Relaxed structures from a DFT study of atomic O adsorbed on Ge(111), with one Cl on each top Ge atom

They can include metastable forms and reference structures, such as a clean host or a free molecule. Learned potentials proposed many of the starting structures, and made any amorphous part.

A slab (Cl9Ge54H9O), relaxed in r2SCAN+rVV10 with the first 27 atoms held:
73
Lattice="11.9997 0 0 -5.9999 10.3921 0 0 0 28" pbc="T T F"
H 0 0 5
H 4 0 5
H 8 0 5
H -2 3.464 5
H 2 3.464 5
H 6 3.464 5
H -4 6.928 5
H 0 6.928 5
H 4 6.928 5
Ge 0 0 6.541
Ge 4 0 6.541
Ge 8 0 6.541
Ge -2 3.464 6.541
Ge 2 3.464 6.541
Ge 6 3.464 6.541
Ge -4 6.928 6.541
Ge 0 6.928 6.541
Ge 4 6.928 6.541
Ge 0 2.309 7.357
Ge 4 2.309 7.357
Ge 8 2.309 7.357
Ge -2 5.773 7.357
Ge 2 5.773 7.357
Ge 6 5.773 7.357
Ge -4 9.237 7.357
Ge 0 9.237 7.357
Ge 4 9.237 7.357
Ge -0.007 2.31 9.792
Ge 3.99 2.309 9.791
Ge 8 2.308 9.79
Ge -1.999 5.771 9.791
Ge 2.009 5.763 9.798
Ge 6.009 5.766 9.795
Ge -3.997 9.242 9.792
Ge 0.031 9.221 9.791
Ge 4.021 9.234 9.798
Ge 5.994 1.147 10.576
Ge 1.989 1.157 10.62
Ge 9.998 1.151 10.617
Ge 0.002 4.618 10.614
Ge 4.012 4.617 10.628
Ge 8.007 4.613 10.621
Ge -1.987 8.088 10.582
Ge 2.042 8.063 10.636
Ge 6.017 8.068 10.627
Ge 5.919 1.214 13.002
Ge -2.034 8.114 13.011
Ge 9.96 1.144 13.064
Ge 1.945 1.166 13.071
Ge -0.025 4.627 13.061
Ge 3.98 4.598 13.081
Ge 7.995 4.618 13.071
Ge 6.057 8.078 13.077
Ge 1.756 8.24 13.078
Ge 3.959 0.021 13.822
Ge 7.886 0.128 13.824
Ge 9.993 3.45 13.844
Ge 5.984 3.461 13.821
Ge -3.95 6.936 13.822
Ge -0.112 6.93 13.83
Ge 1.969 3.474 13.861
Ge 5.956 10.379 13.859
Ge 4.366 6.731 14.148
O 2.928 7.703 14.296
Cl 7.937 0.055 15.97
Cl 6.079 3.224 15.959
Cl -1.971 3.441 15.997
Cl 2.006 3.477 16.012
Cl -0.016 6.926 15.976
Cl -3.735 6.964 15.964
Cl -2 10.389 15.972
Cl 5.98 10.357 16.011
Cl 4.85 6.426 16.205

A slab (Cl9Ge54H9O), relaxed in r2SCAN+rVV10 with the first 27 atoms held:
73
Lattice="11.9997 0 0 -5.9999 10.3921 0 0 0 28" pbc="T T F"
H 0 0 5
H 4 0 5
H 8 0 5
H -2 3.464 5
H 2 3.464 5
H 6 3.464 5
H -4 6.928 5
H 0 6.928 5
H 4 6.928 5
Ge 0 0 6.541
Ge 4 0 6.541
Ge 8 0 6.541
Ge -2 3.464 6.541
Ge 2 3.464 6.541
Ge 6 3.464 6.541
Ge -4 6.928 6.541
Ge 0 6.928 6.541
Ge 4 6.928 6.541
Ge 0 2.309 7.357
Ge 4 2.309 7.357
Ge 8 2.309 7.357
Ge -2 5.773 7.357
Ge 2 5.773 7.357
Ge 6 5.773 7.357
Ge -4 9.237 7.357
Ge 0 9.237 7.357
Ge 4 9.237 7.357
Ge -0.01 2.318 9.792
Ge 4.025 2.29 9.789
Ge 8.008 2.305 9.798
Ge -2.003 5.78 9.793
Ge 2.001 5.766 9.793
Ge 6.004 5.772 9.791
Ge -3.999 9.239 9.79
Ge 0.014 9.218 9.799
Ge 4.012 9.233 9.796
Ge 6.03 1.126 10.63
Ge 10.002 1.145 10.631
Ge 1.998 1.165 10.575
Ge -0.006 4.628 10.621
Ge 4.006 4.601 10.586
Ge 8.003 4.617 10.614
Ge -1.998 8.087 10.618
Ge 2.025 8.072 10.627
Ge 6.009 8.078 10.621
Ge 1.877 1.194 13
Ge 3.979 4.597 13.018
Ge 9.983 1.194 13.085
Ge 5.734 1.271 13.071
Ge 7.993 4.647 13.061
Ge -0.026 4.675 13.071
Ge 2.067 8.013 13.075
Ge -2 8.138 13.066
Ge 6.001 8.082 13.07
Ge 11.965 0.012 13.821
Ge 3.806 0.051 13.822
Ge 1.963 3.486 13.823
Ge 5.979 3.536 13.836
Ge 4.04 6.848 13.823
Ge -3.979 6.952 13.844
Ge -2.011 3.499 13.862
Ge 0.004 6.989 13.859
Ge 2.348 10.155 14.146
O 6.726 0.395 14.251
Cl 0.232 0.05 15.957
Cl 3.895 0.044 15.969
Cl 6.023 3.449 15.983
Cl -1.999 3.466 16.014
Cl 2.002 3.466 15.973
Cl 4.111 6.685 15.969
Cl -3.962 6.917 15.997
Cl 0.029 6.976 16.011
Cl 2.84 9.933 16.212
